Relaxed surfaces of Ir2Te3Se3 (Pmn21)

Miller indices refer to the conventional cell with roughly a = 11.5 Å, b = 6.2 Å, c = 5.2 Å. A slab's termination, or an adsorbate's site, needn't be the most stable one. Unless it was free, the lattice is the bulk crystal's, which may come from another functional.

A (100) slab (8 Ir, 12 Se and 12 Te atoms), relaxed in r2SCAN+rVV10:
32
Lattice="6.225 0 0 0 10.2706 0 0 0 25.8462" pbc="T T F"
Te 3.81 4.136 7.302
Se 5.416 6.138 7.498
Te 0.72 3.644 8.969
Te 0.755 8.76 8.96
Se 2.361 1.499 9.09
Se 2.374 6.641 9.076
Ir 4.545 2.695 9.331
Ir 4.644 7.603 9.296
Ir 1.608 0.005 10.954
Ir 1.605 5.161 10.974
Se 3.865 9.212 11.008
Te 5.444 1.035 11.123
Se 3.865 4.109 11.11
Te 5.474 6.23 11.212
Te 2.464 1.603 12.901
Se 0.845 3.72 12.925
Te 2.464 6.739 12.945
Se 0.845 8.855 12.921
Te 5.474 1.095 14.634
Te 5.444 6.171 14.724
Se 3.865 9.244 14.736
Se 3.865 4.077 14.839
Ir 1.605 0.026 14.873
Ir 1.608 5.14 14.892
Ir 4.545 7.83 16.515
Ir 4.644 2.467 16.55
Se 2.374 1.506 16.77
Se 2.361 6.634 16.756
Te 0.755 3.625 16.886
Te 0.72 8.779 16.877
Se 5.416 1.002 18.348
Te 3.81 9.271 18.544

A (100) slab (4 Ir, 6 Se and 6 Te atoms), relaxed in r2SCAN+rVV10 with the first 5 atoms held:
16
Lattice="5.1353 0 0 0 6.225 0 0 0 24.0128" pbc="T T F"
Ir 5.127 1.618 10.972
Se 1.075 3.895 11.009
Te 4.086 5.438 11.09
Se 1.415 0.854 12.923
Te 3.532 2.486 12.923
Te 0.994 3.887 7.145
Se 4.052 5.315 7.274
Te 1.509 0.793 8.955
Se 3.639 2.345 9.09
Ir 2.565 4.608 9.171
Te 4.057 5.5 14.646
Se 1.028 3.859 14.757
Ir 5.115 1.619 14.887
Ir 2.546 4.588 16.373
Se 3.623 2.458 16.764
Te 1.525 0.669 16.873

A (301) slab (16 Ir, 24 Se and 24 Te atoms), relaxed in r2SCAN+rVV10 with the first 32 atoms held:
64
Lattice="6.225 0 0 0 19.2404 0 0 0 24.8977" pbc="T T F"
Se 0.854 6.431 10.245
Te 5.438 9.503 10.236
Se 5.371 16.051 10.245
Te 0.787 19.123 10.236
Te 5.438 3.194 10.377
Te 0.787 12.815 10.377
Ir 1.618 2.291 10.906
Ir 4.607 11.911 10.906
Ir 1.618 8.74 10.954
Ir 4.607 18.36 10.954
Te 2.486 4.737 11.513
Te 3.739 14.357 11.513
Se 3.895 1.445 11.585
Se 3.895 7.85 11.574
Se 2.33 11.065 11.585
Se 2.33 17.47 11.574
Se 0.854 2.319 13.321
Te 5.438 5.391 13.313
Se 5.371 11.94 13.321
Te 0.787 15.011 13.313
Te 0.787 8.703 13.453
Te 5.438 18.323 13.453
Ir 1.618 4.628 14.03
Ir 4.607 7.799 13.982
Ir 4.607 14.248 14.03
Ir 1.618 17.419 13.982
Te 2.486 0.625 14.589
Te 3.739 10.245 14.589
Se 3.895 3.738 14.65
Se 2.33 6.953 14.661
Se 2.33 13.358 14.65
Se 3.895 16.573 14.661
Te 5.528 7.383 7.03
Te 0.697 17.004 7.03
Te 0.731 4.06 7.179
Te 5.494 13.68 7.179
Se 5.403 1.039 7.428
Se 0.822 10.66 7.428
Se 3.747 5.523 7.602
Se 2.478 15.143 7.602
Ir 1.467 6.448 7.944
Ir 4.758 16.068 7.944
Ir 4.606 3.292 8.028
Ir 1.619 12.912 8.028
Te 2.447 8.875 8.408
Te 3.778 18.495 8.408
Se 2.336 2.396 8.477
Se 3.889 12.016 8.477
Se 5.348 7.782 16.404
Se 0.877 17.402 16.404
Te 0.82 4.54 16.572
Te 5.405 14.161 16.572
Ir 4.647 3.583 16.887
Ir 1.578 13.203 16.887
Ir 1.798 0.422 17.005
Ir 4.427 10.043 17.005
Te 5.615 1.304 17.4
Te 0.61 10.924 17.4
Se 2.442 2.722 17.67
Te 3.952 5.976 17.715
Se 2.354 9.052 17.692
Se 3.783 12.342 17.67
Te 2.273 15.597 17.715
Se 3.871 18.673 17.692

A (110) slab (8 Ir, 12 Se and 12 Te atoms), relaxed in r2SCAN+rVV10:
32
Lattice="5.1353 0 0 0 13.0998 0 0 0 24.886" pbc="T T F"
Te 1.847 5.313 7.283
Se 0.888 12.003 7.341
Te 4.03 0.056 8.479
Se 3.714 6.525 8.585
Te 1.058 8.846 8.777
Ir 2.489 11.061 8.913
Ir 0.043 4.571 9.023
Se 1.3 2.435 9.075
Se 4.058 9.631 10.249
Te 3.471 3.21 10.516
Ir 2.58 7.591 10.562
Ir 5.061 1.1 10.681
Se 1.115 5.616 10.904
Te 1.443 12.102 10.957
Te 4.102 6.323 12.307
Se 3.567 12.934 12.258
Se 1 2.278 12.628
Te 1.535 8.89 12.579
Te 4.011 3.111 13.929
Se 3.682 9.597 13.982
Ir 2.494 1.012 14.205
Ir 0.013 7.621 14.324
Te 0.904 12.002 14.37
Se 1.49 5.581 14.637
Se 3.868 12.777 15.811
Ir 2.61 10.641 15.863
Ir 5.057 4.152 15.973
Te 3.625 6.367 16.109
Se 1.146 8.688 16.301
Te 1.462 2.057 16.407
Se 3.456 3.209 17.545
Te 4.414 9.899 17.603

A (010) slab (8 Ir, 12 Se and 12 Te atoms), relaxed in r2SCAN+rVV10:
32
Lattice="5.1353 0 0 0 11.5262 0 0 0 25.5173" pbc="T T F"
Te 1.186 0 6.931
Se 0.898 3.423 7.207
Se 0.898 8.103 7.207
Ir 2.531 1.888 8.16
Ir 2.531 9.639 8.16
Se 4.099 0 8.614
Te 4.087 3.906 8.807
Te 4.087 7.621 8.807
Te 1.525 1.833 10.457
Se 1.412 5.763 10.451
Te 1.525 9.693 10.457
Ir 0.009 3.815 11.24
Ir 0.009 7.711 11.24
Se 3.657 1.921 11.999
Se 3.657 9.605 11.999
Te 3.531 5.763 12.081
Te 0.964 0 13.437
Se 1.089 3.842 13.519
Se 1.089 7.684 13.519
Ir 2.577 1.948 14.277
Ir 2.577 9.579 14.277
Se 3.979 0 15.066
Te 4.092 3.93 15.061
Te 4.092 7.596 15.061
Te 1.519 1.858 16.71
Te 1.519 9.669 16.71
Se 1.532 5.763 16.904
Ir 5.099 3.875 17.357
Ir 5.099 7.651 17.357
Se 3.465 2.34 18.311
Se 3.465 9.186 18.311
Te 3.753 5.763 18.586
